Relaxed structures from a DFT study of MoHBr3 adsorbed on Mo(110)

They can include metastable forms and reference structures, such as a clean host or a free molecule. Learned potentials proposed many of the starting structures, and made any amorphous part.

A slab (Br3HMo65), relaxed in rev-vdW-DF2 with the first 32 atoms held:
69
Lattice="10.9074 0 0 -3.6358 10.2836 0 0 0 22.5" pbc="T T F"
Mo 0 0 6
Mo 2.727 0 6
Mo 5.454 0 6
Mo 8.181 0 6
Mo -0.909 2.571 6
Mo 1.818 2.571 6
Mo 4.545 2.571 6
Mo 7.272 2.571 6
Mo -1.818 5.142 6
Mo 0.909 5.142 6
Mo 3.636 5.142 6
Mo 6.363 5.142 6
Mo -2.727 7.713 6
Mo 0 7.713 6
Mo 2.727 7.713 6
Mo 5.454 7.713 6
Mo 0.909 1.285 8.226
Mo 3.636 1.285 8.226
Mo 6.363 1.285 8.226
Mo 9.089 1.285 8.226
Mo 0 3.856 8.226
Mo 2.727 3.856 8.226
Mo 5.454 3.856 8.226
Mo 8.181 3.856 8.226
Mo -0.909 6.427 8.226
Mo 1.818 6.427 8.226
Mo 4.545 6.427 8.226
Mo 7.272 6.427 8.226
Mo -1.818 8.998 8.226
Mo 0.909 8.998 8.226
Mo 3.636 8.998 8.226
Mo 6.363 8.998 8.226
Mo 4.563 2.591 10.443
Mo 9.076 5.129 10.449
Mo 5.454 0.02 10.468
Mo 8.176 0.002 10.476
Mo -0.903 2.565 10.459
Mo 1.834 2.568 10.47
Mo 7.279 2.584 10.45
Mo 0.904 5.14 10.475
Mo 6.357 5.148 10.471
Mo 3.627 5.151 10.467
Mo -0.017 7.694 10.459
Mo 2.741 7.705 10.459
Mo 5.437 7.717 10.462
Mo 8.164 7.702 10.454
Mo -3.632 10.278 10.475
Mo -0.905 10.273 10.458
Mo 0.839 1.307 12.647
Mo 6.343 1.323 12.643
Mo 9.082 1.313 12.589
Mo 0.01 3.81 12.602
Mo 2.707 3.893 12.622
Mo 5.451 3.851 12.585
Mo 8.17 3.86 12.598
Mo -0.956 6.426 12.632
Mo 4.525 6.447 12.618
Mo 7.278 6.415 12.585
Mo 0.926 8.949 12.574
Mo 6.341 9.028 12.633
Mo 3.637 1.323 12.681
Mo 1.858 6.375 12.66
Mo -1.784 8.974 12.657
Mo 3.694 8.974 12.664
H 3.178 1.561 14.518
Mo -0.268 10.005 14.557
Br 0.401 7.144 14.866
Br 2.471 10.103 14.894
Br -2.91 9.915 14.955

A slab (Br3HMo65), relaxed in rev-vdW-DF2 with the first 32 atoms held:
69
Lattice="10.9074 0 0 -3.6358 10.2836 0 0 0 22.5" pbc="T T F"
Mo 0 0 6
Mo 2.727 0 6
Mo 5.454 0 6
Mo 8.181 0 6
Mo -0.909 2.571 6
Mo 1.818 2.571 6
Mo 4.545 2.571 6
Mo 7.272 2.571 6
Mo -1.818 5.142 6
Mo 0.909 5.142 6
Mo 3.636 5.142 6
Mo 6.363 5.142 6
Mo -2.727 7.713 6
Mo 0 7.713 6
Mo 2.727 7.713 6
Mo 5.454 7.713 6
Mo 0.909 1.285 8.226
Mo 3.636 1.285 8.226
Mo 6.363 1.285 8.226
Mo 9.089 1.285 8.226
Mo 0 3.856 8.226
Mo 2.727 3.856 8.226
Mo 5.454 3.856 8.226
Mo 8.181 3.856 8.226
Mo -0.909 6.427 8.226
Mo 1.818 6.427 8.226
Mo 4.545 6.427 8.226
Mo 7.272 6.427 8.226
Mo -1.818 8.998 8.226
Mo 0.909 8.998 8.226
Mo 3.636 8.998 8.226
Mo 6.363 8.998 8.226
Mo 4.568 2.604 10.428
Mo 7.276 2.59 10.447
Mo 2.732 7.712 10.45
Mo 5.448 0.015 10.461
Mo 8.171 0.001 10.467
Mo -0.903 2.564 10.455
Mo 1.829 2.577 10.464
Mo -1.815 5.142 10.469
Mo 0.914 5.135 10.454
Mo 3.645 5.142 10.473
Mo 6.376 5.155 10.466
Mo -0.025 7.706 10.46
Mo 5.438 7.718 10.469
Mo 8.162 7.706 10.459
Mo -3.625 10.271 10.483
Mo -0.921 10.263 10.472
Mo 0.837 1.318 12.647
Mo 3.636 1.347 12.598
Mo 6.398 1.265 12.621
Mo 9.061 1.309 12.588
Mo 0.01 3.82 12.612
Mo 5.478 3.814 12.628
Mo 8.17 3.852 12.61
Mo -0.92 6.404 12.601
Mo 1.834 6.379 12.595
Mo 4.531 6.443 12.602
Mo 7.266 6.415 12.587
Mo 0.932 8.911 12.638
Mo 6.338 9.016 12.614
Mo 2.664 3.921 12.659
Mo -1.788 8.947 12.743
Mo 3.659 8.954 12.661
H -0.453 8.38 14.085
Mo -0.279 10.229 14.538
Br 3.939 3.068 14.827
Br 2.383 10.039 14.895
Br -2.859 10.168 14.974

A slab (Br3HMo65), relaxed in rev-vdW-DF2 with the first 32 atoms held:
69
Lattice="10.9074 0 0 -3.6358 10.2836 0 0 0 22.5" pbc="T T F"
Mo 0 0 6
Mo 2.727 0 6
Mo 5.454 0 6
Mo 8.181 0 6
Mo -0.909 2.571 6
Mo 1.818 2.571 6
Mo 4.545 2.571 6
Mo 7.272 2.571 6
Mo -1.818 5.142 6
Mo 0.909 5.142 6
Mo 3.636 5.142 6
Mo 6.363 5.142 6
Mo -2.727 7.713 6
Mo 0 7.713 6
Mo 2.727 7.713 6
Mo 5.454 7.713 6
Mo 0.909 1.285 8.226
Mo 3.636 1.285 8.226
Mo 6.363 1.285 8.226
Mo 9.089 1.285 8.226
Mo 0 3.856 8.226
Mo 2.727 3.856 8.226
Mo 5.454 3.856 8.226
Mo 8.181 3.856 8.226
Mo -0.909 6.427 8.226
Mo 1.818 6.427 8.226
Mo 4.545 6.427 8.226
Mo 7.272 6.427 8.226
Mo -1.818 8.998 8.226
Mo 0.909 8.998 8.226
Mo 3.636 8.998 8.226
Mo 6.363 8.998 8.226
Mo 4.554 2.595 10.444
Mo 7.273 2.555 10.438
Mo 5.452 7.696 10.437
Mo 8.154 7.69 10.439
Mo 2.737 0.008 10.463
Mo 5.456 0.022 10.451
Mo -0.902 2.559 10.484
Mo 1.835 2.574 10.458
Mo -1.818 5.139 10.48
Mo 0.908 5.143 10.46
Mo 3.628 5.149 10.46
Mo 6.368 5.133 10.484
Mo 0.005 7.717 10.454
Mo 2.727 7.712 10.466
Mo 4.556 10.275 10.473
Mo 7.271 10.272 10.488
Mo 6.38 1.284 12.6
Mo 0.069 3.797 12.613
Mo 5.432 3.844 12.568
Mo 8.211 3.825 12.646
Mo 2.709 3.88 12.604
Mo -0.888 6.35 12.596
Mo 1.821 6.408 12.639
Mo 4.538 6.42 12.606
Mo 7.182 6.516 12.641
Mo -1.783 8.973 12.622
Mo 3.651 8.988 12.573
Mo 0.896 1.284 12.748
Mo 3.654 1.259 12.668
Mo 8.989 1.373 12.65
Mo 0.971 8.967 12.696
Mo 6.402 8.971 12.667
H 2.334 1.502 14.135
Mo -0.639 10.013 14.476
Br 8.514 5.557 14.712
Br 10.144 0.41 14.768
Br 1.146 8.253 15.268

A slab (Br3HMo65), relaxed in rev-vdW-DF2 with the first 32 atoms held:
69
Lattice="10.9074 0 0 -3.6358 10.2836 0 0 0 22.5" pbc="T T F"
Mo 0 0 6
Mo 2.727 0 6
Mo 5.454 0 6
Mo 8.181 0 6
Mo -0.909 2.571 6
Mo 1.818 2.571 6
Mo 4.545 2.571 6
Mo 7.272 2.571 6
Mo -1.818 5.142 6
Mo 0.909 5.142 6
Mo 3.636 5.142 6
Mo 6.363 5.142 6
Mo -2.727 7.713 6
Mo 0 7.713 6
Mo 2.727 7.713 6
Mo 5.454 7.713 6
Mo 0.909 1.285 8.226
Mo 3.636 1.285 8.226
Mo 6.363 1.285 8.226
Mo 9.089 1.285 8.226
Mo 0 3.856 8.226
Mo 2.727 3.856 8.226
Mo 5.454 3.856 8.226
Mo 8.181 3.856 8.226
Mo -0.909 6.427 8.226
Mo 1.818 6.427 8.226
Mo 4.545 6.427 8.226
Mo 7.272 6.427 8.226
Mo -1.818 8.998 8.226
Mo 0.909 8.998 8.226
Mo 3.636 8.998 8.226
Mo 6.363 8.998 8.226
Mo 10.903 0.003 10.431
Mo 3.634 5.131 10.439
Mo -2.702 7.748 10.437
Mo 2.721 0.025 10.474
Mo 1.813 2.573 10.481
Mo 4.527 2.554 10.459
Mo 7.261 2.569 10.464
Mo 9.997 2.571 10.464
Mo -1.813 5.147 10.469
Mo 0.909 5.14 10.455
Mo 6.344 5.137 10.455
Mo -0.002 7.721 10.463
Mo 2.729 7.71 10.455
Mo 5.466 7.715 10.47
Mo 1.824 10.275 10.464
Mo 4.55 10.274 10.464
Mo 3.72 1.25 12.62
Mo 0.877 1.297 12.632
Mo 6.388 1.256 12.603
Mo 9.095 1.303 12.604
Mo -0.102 3.9 12.635
Mo 2.679 3.873 12.627
Mo 1.784 6.411 12.603
Mo 7.313 6.438 12.618
Mo -1.882 9.025 12.603
Mo 0.932 8.983 12.59
Mo 6.318 9.031 12.616
Mo 8.19 3.813 12.671
Mo 5.443 3.889 12.683
Mo -0.817 6.392 12.661
Mo 4.484 6.425 12.666
Mo 3.579 9 12.664
H 6.727 3.715 14.181
Mo 6.092 5.498 14.445
Br 2.369 2.151 14.716
Br -1.907 7.49 14.797
Br 4.959 8.043 14.898

A slab (Br3HMo65), relaxed in rev-vdW-DF2 with the first 32 atoms held:
69
Lattice="10.9074 0 0 -3.6358 10.2836 0 0 0 22.5" pbc="T T F"
Mo 0 0 6
Mo 2.727 0 6
Mo 5.454 0 6
Mo 8.181 0 6
Mo -0.909 2.571 6
Mo 1.818 2.571 6
Mo 4.545 2.571 6
Mo 7.272 2.571 6
Mo -1.818 5.142 6
Mo 0.909 5.142 6
Mo 3.636 5.142 6
Mo 6.363 5.142 6
Mo -2.727 7.713 6
Mo 0 7.713 6
Mo 2.727 7.713 6
Mo 5.454 7.713 6
Mo 0.909 1.285 8.226
Mo 3.636 1.285 8.226
Mo 6.363 1.285 8.226
Mo 9.089 1.285 8.226
Mo 0 3.856 8.226
Mo 2.727 3.856 8.226
Mo 5.454 3.856 8.226
Mo 8.181 3.856 8.226
Mo -0.909 6.427 8.226
Mo 1.818 6.427 8.226
Mo 4.545 6.427 8.226
Mo 7.272 6.427 8.226
Mo -1.818 8.998 8.226
Mo 0.909 8.998 8.226
Mo 3.636 8.998 8.226
Mo 6.363 8.998 8.226
Mo 6.348 5.111 10.436
Mo 2.751 0.023 10.456
Mo -0.908 2.574 10.457
Mo 1.82 2.574 10.453
Mo 4.548 2.582 10.469
Mo 7.273 2.568 10.477
Mo 3.632 5.142 10.453
Mo -1.818 5.151 10.455
Mo 0.901 5.152 10.462
Mo -2.724 7.716 10.458
Mo -0.004 7.725 10.481
Mo 2.724 7.71 10.453
Mo 5.457 7.695 10.464
Mo -3.626 10.281 10.47
Mo 1.812 10.272 10.464
Mo 4.547 10.276 10.451
Mo 9.149 1.219 12.63
Mo 0.849 1.326 12.611
Mo 3.569 1.317 12.599
Mo 6.427 1.265 12.6
Mo 2.724 3.833 12.613
Mo 8.209 3.799 12.614
Mo -0.016 3.851 12.605
Mo 5.372 3.919 12.618
Mo 1.815 6.42 12.601
Mo 4.525 6.437 12.614
Mo 7.261 6.41 12.628
Mo 0.997 8.962 12.632
Mo 3.65 9.017 12.613
Mo -0.874 6.394 12.712
Mo -1.836 8.975 12.684
Mo 6.297 9.045 12.734
Mo 8.09 7.61 14.504
H 6.639 8.741 14.562
Br 6.671 2.96 14.706
Br -0.147 10.042 14.744
Br -0.829 6.239 15.388
